Relaxed structures from a DFT study of interstitial H at the coherent twin boundary on (111) in BAs (F-43m)

They can include metastable forms and reference structures, such as a clean host or a free molecule. Learned potentials proposed many of the starting structures, and made any amorphous part.

A guest at one site (As144B144H, charge +1), relaxed in r2SCAN:
289
Lattice="10.1496 -5.8599 0 0 11.7198 0 0 0 33.1905" pbc="T T T"
As 8.456 -2.931 2.046
As 3.381 -0.001 2.046
As 6.764 -0.001 2.046
As 10.148 -0.001 2.046
As 1.69 2.929 2.046
As 5.073 2.929 2.046
As 8.456 2.929 2.046
As 3.381 5.859 2.046
As 6.764 5.859 2.046
As 10.148 5.859 2.046
As 1.69 8.789 2.046
As 5.073 8.789 2.046
B 10.148 -3.908 2.735
B 5.073 -0.977 2.736
B 8.456 -0.978 2.736
B 3.381 1.952 2.736
B 6.764 1.952 2.736
B 10.148 1.952 2.735
B 1.689 4.882 2.736
B 5.072 4.882 2.736
B 8.456 4.882 2.735
B 3.381 7.813 2.736
B 6.764 7.812 2.735
B 1.69 10.742 2.735
As 10.146 -3.908 4.806
As 5.071 -0.979 4.807
As 8.454 -0.979 4.807
As 10.146 1.95 4.806
As 3.38 1.952 4.807
As 6.762 1.951 4.806
As 1.688 4.881 4.807
As 5.07 4.881 4.806
As 8.453 4.881 4.806
As 3.379 7.811 4.807
As 6.761 7.812 4.806
As 1.688 10.741 4.806
B 6.762 -1.955 5.497
B 10.146 -1.956 5.497
B 1.688 0.975 5.495
B 5.07 0.974 5.497
B 8.454 0.974 5.496
B 3.379 3.904 5.497
B 6.762 3.904 5.496
B 10.145 3.903 5.493
B 1.688 6.834 5.497
B 5.07 6.835 5.496
B 8.453 6.835 5.493
B 3.379 9.765 5.497
As 6.76 -1.956 7.567
As 10.143 -1.956 7.567
As 1.687 0.974 7.565
As 5.07 0.974 7.567
As 8.452 0.972 7.565
As 3.378 3.904 7.567
As 6.76 3.903 7.564
As 10.143 3.897 7.562
As 1.686 6.832 7.567
As 5.067 6.834 7.565
As 8.446 6.836 7.562
As 3.377 9.762 7.567
B 10.139 5.854 8.238
B 8.451 -2.932 8.259
B 3.378 -0.003 8.258
B 6.76 -0.003 8.26
B 10.144 -0.003 8.259
B 1.686 2.927 8.258
B 5.069 2.927 8.259
B 8.45 2.924 8.256
B 3.377 5.856 8.26
B 6.757 5.856 8.256
B 1.686 8.785 8.259
B 5.069 8.787 8.259
As 8.445 2.918 10.347
As 10.108 5.836 10.328
As 6.749 5.855 10.347
As 8.448 -2.932 10.351
As 3.385 -0.011 10.353
As 6.76 -0.006 10.353
As 10.142 -0.003 10.352
As 1.682 2.937 10.353
As 5.072 2.928 10.352
As 3.375 5.857 10.353
As 1.685 8.782 10.351
As 5.068 8.785 10.352
B 1.675 0.967 10.995
B 10.135 3.888 11.045
B 8.434 6.834 11.045
B 6.757 -1.957 11.054
B 10.139 -1.956 11.051
B 5.07 0.981 11.053
B 8.451 0.969 11.054
B 3.384 3.901 11.053
B 6.762 3.904 11.053
B 1.684 6.83 11.054
B 5.065 6.835 11.054
B 3.376 9.759 11.051
As 1.379 0.797 12.985
As 6.761 -1.951 13.122
As 10.145 -1.955 13.115
As 5.129 0.972 13.124
As 8.468 0.965 13.123
As 6.763 3.905 13.122
As 10.108 3.859 13.113
As 3.406 3.956 13.124
As 1.691 6.83 13.122
As 8.396 6.824 13.113
As 5.069 6.851 13.123
As 3.379 9.764 13.115
B 6.741 -3.893 13.824
B 10.074 -3.905 13.814
B 5.069 -0.976 13.826
B 8.455 -0.982 13.821
H 2.561 1.479 13.82
B 6.8 1.955 13.825
B 1.689 4.878 13.826
B 5.093 4.911 13.825
B 8.444 4.875 13.82
B -0.001 7.785 13.824
B 3.377 7.813 13.821
B 1.655 10.677 13.814
B 3.652 2.108 13.933
As 6.774 -3.898 15.895
As 1.692 -0.965 15.889
As 5.085 -0.973 15.894
As 8.467 -0.972 15.891
As 0.01 1.949 15.889
As 6.789 1.958 15.9
As 1.699 4.891 15.894
As 5.09 4.901 15.9
As 8.461 4.885 15.893
As 0.011 7.816 15.895
As 3.391 7.82 15.892
As 3.445 1.989 15.967
B 5.082 -2.925 16.585
B 8.469 -2.923 16.58
B 0.002 0.002 16.582
B 3.399 0.007 16.578
B 6.777 0.004 16.585
B 1.706 2.941 16.578
B 8.474 2.935 16.587
B 5.127 2.96 16.624
B 0.008 5.864 16.585
B 3.392 5.868 16.585
B 6.778 5.872 16.587
B 1.703 8.797 16.58
As 5.084 -2.924 18.656
As 8.469 -2.925 18.654
As 0.008 0.005 18.656
As 3.392 0.005 18.656
As 6.777 0.005 18.656
As 1.7 2.935 18.656
As 5.1 2.945 18.682
As 8.471 2.936 18.66
As 0.009 5.865 18.656
As 3.392 5.867 18.656
As 6.778 5.868 18.66
As 1.701 8.797 18.654
B 8.468 -4.876 19.346
B 3.393 -1.948 19.344
B 6.776 -1.949 19.343
B 1.7 0.982 19.343
B 5.087 0.983 19.346
B 8.468 0.982 19.346
B 0.009 3.913 19.344
B 3.394 3.914 19.346
B 1.7 6.843 19.343
B 5.084 6.843 19.346
B 0.011 9.772 19.346
B 6.787 3.919 19.359
As 8.467 -4.877 21.418
As 3.392 -1.948 21.416
As 6.775 -1.949 21.415
As 1.7 0.982 21.416
As 5.083 0.981 21.418
As 8.467 0.982 21.417
As 0.009 3.912 21.416
As 3.391 3.913 21.418
As 6.78 3.915 21.425
As 1.7 6.843 21.415
As 5.083 6.842 21.417
As 0.009 9.772 21.418
B 6.775 -3.902 22.104
B 1.7 -0.971 22.105
B 5.083 -0.972 22.104
B 8.466 -0.972 22.104
B 0.008 1.959 22.105
B 3.391 1.958 22.104
B 6.775 1.958 22.106
B 1.699 4.889 22.104
B 5.083 4.889 22.106
B 8.469 4.89 22.109
B 0.008 7.818 22.104
B 3.391 7.818 22.104
As 6.773 -3.902 24.174
As 1.699 -0.972 24.175
As 5.082 -0.973 24.174
As 8.465 -0.973 24.174
As 0.007 1.958 24.175
As 3.39 1.958 24.174
As 6.773 1.957 24.175
As 1.698 4.888 24.174
As 5.081 4.888 24.175
As 8.467 4.889 24.177
As 0.007 7.818 24.174
As 3.39 7.818 24.174
B 5.081 -2.926 24.864
B 8.464 -2.926 24.864
B 0.007 0.005 24.865
B 3.39 0.004 24.864
B 6.773 0.004 24.864
B 1.698 2.934 24.864
B 5.081 2.934 24.864
B 8.465 2.934 24.864
B 0.006 5.864 24.864
B 3.389 5.864 24.864
B 6.773 5.864 24.864
B 1.698 8.794 24.864
As 5.079 -2.927 26.956
As 8.462 -2.927 26.956
As 0.005 0.003 26.957
As 3.388 0.003 26.956
As 6.771 0.003 26.956
As 1.696 2.933 26.956
As 5.079 2.933 26.956
As 8.462 2.933 26.957
As 0.004 5.863 26.956
As 3.387 5.863 26.956
As 6.771 5.863 26.957
As 1.696 8.793 26.956
B 6.771 -3.904 27.65
B 1.696 -0.974 27.65
B 5.079 -0.974 27.65
B 8.462 -0.974 27.65
B 0.004 1.956 27.65
B 3.387 1.956 27.65
B 6.771 1.956 27.65
B 1.696 4.886 27.65
B 5.079 4.886 27.65
B 8.462 4.886 27.65
B 0.004 7.816 27.65
B 3.387 7.816 27.65
As 6.769 -3.905 29.718
As 1.694 -0.975 29.718
As 5.077 -0.975 29.718
As 8.46 -0.975 29.718
As 0.002 1.955 29.718
As 3.385 1.955 29.718
As 6.769 1.955 29.718
As 1.694 4.885 29.718
As 5.077 4.885 29.718
As 8.46 4.885 29.718
As 0.002 7.815 29.718
As 3.385 7.815 29.718
B 8.46 -4.882 30.406
B 3.385 -1.952 30.406
B 6.768 -1.952 30.406
B 1.694 0.978 30.406
B 5.077 0.978 30.406
B 8.46 0.978 30.406
B 0.002 3.908 30.406
B 3.385 3.908 30.406
B 6.768 3.908 30.406
B 1.694 6.838 30.406
B 5.077 6.838 30.406
B 0.002 9.768 30.406
As 8.458 -4.883 32.477
As 3.383 -1.953 32.477
As 6.766 -1.953 32.477
As 1.692 0.977 32.477
As 5.075 0.977 32.477
As 8.458 0.977 32.477
As 0 3.907 32.477
As 3.383 3.907 32.477
As 6.766 3.907 32.477
As 1.692 6.837 32.477
As 5.075 6.837 32.477
As 0 9.767 32.477
B 5.075 -2.93 33.166
B 8.458 -2.93 33.166
B 0 0 33.166
B 3.383 0 33.166
B 6.766 0 33.166
B 1.692 2.93 33.166
B 5.075 2.93 33.166
B 8.458 2.93 33.166
B 0 5.86 33.166
B 3.383 5.86 33.166
B 6.766 5.86 33.166
B 1.691 8.79 33.166

A guest at one site (As144B144H, charge +1), relaxed in r2SCAN:
289
Lattice="10.1496 -5.8599 0 0 11.7198 0 0 0 33.1905" pbc="T T T"
As 5.075 -2.929 2.042
As 8.457 -2.928 2.041
As 0 0 2.042
As 3.384 0 2.042
As 6.766 0.002 2.041
As 1.692 2.931 2.042
As 5.077 2.931 2.041
As 8.459 2.931 2.042
As 0 5.861 2.041
As 3.384 5.86 2.041
As 6.768 5.862 2.041
As 1.692 8.789 2.042
B 6.766 -3.905 2.731
B 1.692 -0.977 2.729
B 5.076 -0.976 2.731
B 8.457 -0.974 2.729
B 0 1.954 2.729
B 3.385 1.955 2.729
B 6.768 1.955 2.731
B 1.692 4.885 2.729
B 5.078 4.886 2.729
B 8.459 4.884 2.731
B 0.001 7.813 2.731
B 3.384 7.813 2.731
As 6.765 -3.904 4.801
As 10.148 -3.905 4.797
As 5.076 -0.976 4.8
As 8.455 -0.973 4.797
As 3.386 1.955 4.797
As 6.769 1.956 4.8
As 1.692 4.886 4.798
As 5.079 4.887 4.797
As 8.458 4.884 4.801
As 0 7.812 4.801
As 3.384 7.811 4.8
As 1.692 10.741 4.797
B 8.456 -4.881 5.486
B 6.767 -1.952 5.493
B 10.145 -1.949 5.48
B 1.692 0.977 5.479
B 5.079 0.979 5.486
B 8.458 0.978 5.494
B 3.389 3.911 5.48
B 6.768 3.908 5.493
B 1.692 6.837 5.493
B 5.076 6.838 5.494
B 0 9.764 5.487
B 3.384 9.764 5.486
As 10.14 -1.944 7.544
As 1.692 0.978 7.543
As 3.394 3.916 7.544
As 8.452 -4.881 7.553
As 6.766 -1.952 7.565
As 5.083 0.979 7.553
As 8.458 0.978 7.566
As 6.768 3.908 7.565
As 1.692 6.837 7.565
As 5.076 6.838 7.566
As -0.001 9.76 7.554
As 3.385 9.76 7.553
B 3.395 -0.005 8.223
B 1.692 2.952 8.194
B 10.14 5.855 8.225
B 5.076 -2.929 8.258
B 8.459 -2.93 8.254
B 6.767 0.001 8.26
B 5.075 2.93 8.253
B 8.459 2.931 8.259
B 0 5.862 8.257
B 3.385 5.862 8.257
B 6.767 5.861 8.26
B 1.692 8.791 8.255
As 8.455 -2.928 10.35
As 3.415 -0.017 10.311
As 5.078 2.931 10.35
As 1.692 2.98 10.266
As 10.12 5.843 10.314
As 6.766 0.001 10.358
As 10.148 -0.001 10.355
As 8.459 2.928 10.355
As 3.386 5.859 10.355
As 6.767 5.861 10.358
As 1.692 8.785 10.35
As 5.075 8.788 10.355
B 1.693 0.979 10.739
B 10.148 -1.962 11.047
B 3.386 3.897 11.048
B 8.461 -4.876 11.056
B 6.765 -1.953 11.056
B 5.072 0.984 11.056
B 8.458 0.976 11.058
B 6.769 3.907 11.056
B 1.692 6.832 11.055
B 5.076 6.835 11.058
B 0.006 9.762 11.052
B 3.378 9.762 11.052
H 1.718 1.339 11.947
As 3.395 -1.958 13.125
As 6.769 -1.958 13.125
As 5.077 0.968 13.132
As 8.459 0.972 13.127
As 0.01 3.905 13.127
As 3.374 3.904 13.128
As 6.765 3.902 13.125
As 10.139 3.901 13.125
As 1.692 6.835 13.125
As 5.075 6.832 13.127
As 8.457 6.828 13.131
As 1.692 0.966 13.507
B 5.079 -0.981 13.826
B 8.459 -0.983 13.82
B 6.767 1.951 13.824
B 1.692 4.883 13.826
B 5.074 4.877 13.82
B 8.455 4.879 13.826
B 0.001 7.808 13.822
B 3.383 7.808 13.821
B 6.766 7.811 13.824
B 10.11 -3.89 13.883
B 3.423 1.97 13.886
B 1.692 10.689 13.851
As 5.078 -0.98 15.899
As 8.458 -0.976 15.896
As 10.149 1.95 15.896
As 6.77 1.952 15.898
As 1.692 4.885 15.899
As 5.076 4.884 15.896
As 8.456 4.88 15.899
As 3.386 7.81 15.896
As 6.764 7.812 15.898
As 1.692 10.731 15.943
As 10.132 -3.898 15.958
As 3.402 1.963 15.959
B 8.438 -2.919 16.608
B 3.393 -0.005 16.606
B 6.767 0 16.589
B 1.692 2.938 16.609
B 5.096 2.941 16.609
B 8.46 2.928 16.589
B -0.001 5.858 16.589
B 3.385 5.858 16.589
B 6.767 5.86 16.589
B 10.141 5.855 16.606
B 1.692 8.77 16.599
B 5.073 8.788 16.589
As 8.453 -2.927 18.675
As 3.387 -0.003 18.676
As 6.768 0 18.662
As 1.692 2.934 18.677
As 5.082 2.933 18.675
As 8.459 2.929 18.662
As 0 5.86 18.662
As 3.385 5.86 18.662
As 6.766 5.86 18.662
As 10.147 5.857 18.675
As 1.692 8.786 18.67
As 5.075 8.788 18.662
B 6.762 -1.951 19.356
B 10.147 -1.951 19.356
B 1.692 0.976 19.355
B 5.079 0.977 19.355
B 8.459 0.976 19.351
B 3.387 3.909 19.356
B 6.772 3.909 19.356
B 1.692 6.832 19.353
B 5.075 6.836 19.351
B 8.455 6.837 19.355
B 0 9.762 19.355
B 3.384 9.762 19.355
As 8.457 -4.883 21.425
As 6.765 -1.952 21.425
As 1.692 0.976 21.425
As 5.077 0.977 21.425
As 8.459 0.976 21.422
As -0.001 3.908 21.426
As 3.385 3.908 21.426
As 6.769 3.908 21.425
As 1.692 6.835 21.423
As 5.076 6.836 21.422
As 0 9.765 21.425
As 3.384 9.765 21.425
B 6.766 -3.906 22.111
B 1.692 -0.978 22.111
B 5.074 -0.977 22.112
B 8.457 -0.976 22.111
B 0 1.954 22.11
B 3.384 1.954 22.11
B 6.768 1.954 22.111
B 1.692 4.883 22.111
B 5.077 4.884 22.111
B 8.459 4.883 22.112
B 0 7.812 22.111
B 3.384 7.812 22.111
As 6.767 -3.906 24.179
As 1.692 -0.977 24.179
As 5.075 -0.976 24.18
As 8.458 -0.976 24.179
As 0.001 1.954 24.179
As 3.384 1.954 24.179
As 6.768 1.954 24.179
As 1.692 4.884 24.18
As 5.076 4.884 24.179
As 8.459 4.884 24.18
As 0.001 7.813 24.179
As 3.384 7.813 24.179
B 5.075 -2.93 24.868
B 8.458 -2.93 24.867
B 0.001 0 24.868
B 3.384 0 24.868
B 6.767 0 24.868
B 1.692 2.93 24.867
B 5.076 2.93 24.867
B 8.459 2.93 24.868
B 0 5.86 24.868
B 3.384 5.86 24.868
B 6.767 5.86 24.868
B 1.692 8.79 24.867
As 5.075 -2.93 26.959
As 8.458 -2.93 26.959
As 0.001 0 26.959
As 3.384 0 26.959
As 6.767 0 26.959
As 1.692 2.93 26.959
As 5.075 2.93 26.959
As 8.459 2.93 26.959
As 0 5.86 26.959
As 3.384 5.86 26.959
As 6.767 5.86 26.959
As 1.692 8.79 26.959
B 6.767 -3.906 27.651
B 1.692 -0.976 27.651
B 5.075 -0.976 27.652
B 8.459 -0.976 27.652
B 0.001 1.954 27.651
B 3.384 1.954 27.651
B 6.767 1.954 27.651
B 1.692 4.884 27.652
B 5.076 4.884 27.652
B 8.459 4.884 27.652
B 0.001 7.814 27.652
B 3.384 7.814 27.652
As 6.767 -3.906 29.718
As 1.692 -0.976 29.718
As 5.075 -0.976 29.718
As 8.458 -0.976 29.718
As 0.001 1.954 29.718
As 3.384 1.954 29.718
As 6.767 1.954 29.718
As 1.692 4.884 29.718
As 5.075 4.884 29.718
As 8.459 4.884 29.718
As 0.001 7.814 29.718
As 3.384 7.814 29.718
B 8.459 -4.883 30.405
B 3.384 -1.953 30.405
B 6.767 -1.953 30.405
B 1.692 0.977 30.405
B 5.075 0.977 30.405
B 8.459 0.977 30.405
B 0.001 3.907 30.405
B 3.384 3.907 30.405
B 6.767 3.907 30.405
B 1.692 6.837 30.405
B 5.076 6.837 30.405
B 0.001 9.767 30.405
As 8.459 -4.882 32.474
As 3.384 -1.953 32.474
As 6.767 -1.952 32.474
As 1.692 0.977 32.475
As 5.075 0.978 32.474
As 8.458 0.977 32.474
As 0 3.907 32.474
As 3.384 3.907 32.474
As 6.767 3.907 32.474
As 1.692 6.837 32.474
As 5.076 6.837 32.474
As 0.001 9.767 32.474
B 5.075 -2.929 33.163
B 8.458 -2.929 33.163
B 0.001 0.001 33.163
B 3.384 0.001 33.163
B 6.767 0.001 33.162
B 1.692 2.931 33.163
B 5.076 2.931 33.162
B 8.459 2.931 33.163
B 0 5.861 33.162
B 3.384 5.861 33.162
B 6.768 5.861 33.162
B 1.692 8.79 33.163
